Relaxed point defects in Y2HfS5 (C2/c)

Each is one defect in a periodic cell, named by the atoms that it adds and removes. Nearby atoms may have rearranged, and its site needn't be the most stable one. Unless it was free, the lattice is the bulk crystal's, which may come from another functional.

One Hf vacancy (Hf7S40Y16), relaxed in r2SCAN:
63
Lattice="3.3618 6.573 -8.8938 3.3618 -6.573 -8.8938 -3.5769 0 -26.4324" pbc="T T T"
Hf 1.702 0.104 -39.891
S 1.107 -1.001 -37.458
S 0.863 -4.527 -35.865
S 1.147 2.117 -35.836
Hf -0.003 0.045 -35.215
S 1.767 -1.195 -34.042
Y 0.788 3.644 -33.605
Y 0.711 -3.634 -33.272
S -1.01 1.073 -33.185
Y 3.842 -0.041 -32.844
S 2.871 2.357 -32.224
S -0.67 -2.119 -31.497
S -0.615 4.408 -31.408
S 3.616 -1.202 -30.42
S 0.323 -5.468 -29.95
S 0.064 0.85 -29.697
Y -0.945 -3.237 -29.075
Y -0.931 3.193 -29.002
Y 2.165 -0.079 -28.389
S 1.21 -2.454 -27.707
S 1.196 4.161 -27.676
S 4.404 -1.203 -26.998
Hf 3.186 -3.332 -26.484
Hf 3.198 3.243 -26.479
S 1.959 1.138 -25.972
S -1.456 -0.746 -25.311
Y 4.179 0.02 -24.605
S 2.43 -2.199 -24.256
S 2.427 4.4 -24.221
Y 0.546 -0.091 -23.983
S -0.376 2.308 -23.276
S 2.881 1.145 -22.491
Hf 1.48 -3.402 -22.092
Hf 1.509 3.231 -22.022
S 0.273 -1.232 -21.513
S 3.528 -2.448 -20.856
S 3.312 4.084 -20.524
Y 2.38 -0.179 -20.242
S 0.623 -4.493 -19.855
S 0.654 2.024 -19.831
Y -1.2 -0.062 -19.493
S 1.088 -1.193 -18.112
S -1.423 1.097 -17.07
S 1.901 -4.273 -16.536
S 1.895 2.26 -16.512
Y 0.82 -0.009 -15.711
S 5.6 1.143 -15.629
Y 4.143 -3.384 -15.366
Y 3.974 3.237 -15.138
S 3.067 5.7 -14.732
S 2.985 -1.05 -14.392
S -0.596 1.07 -13.648
S 3.73 -4.385 -12.836
S 3.803 2.025 -12.779
Y 2.454 -1.986 -11.973
Y -0.908 -0.015 -11.177
Y 2.369 3.214 -10.73
S 1.623 0.504 -10.44
S 2.537 -3.799 -9.808
S 2.158 -2.293 -8.41
S 2.015 4.356 -8.433
Hf 1.568 -0.077 -4.374
S 0.766 -1.296 -2.424
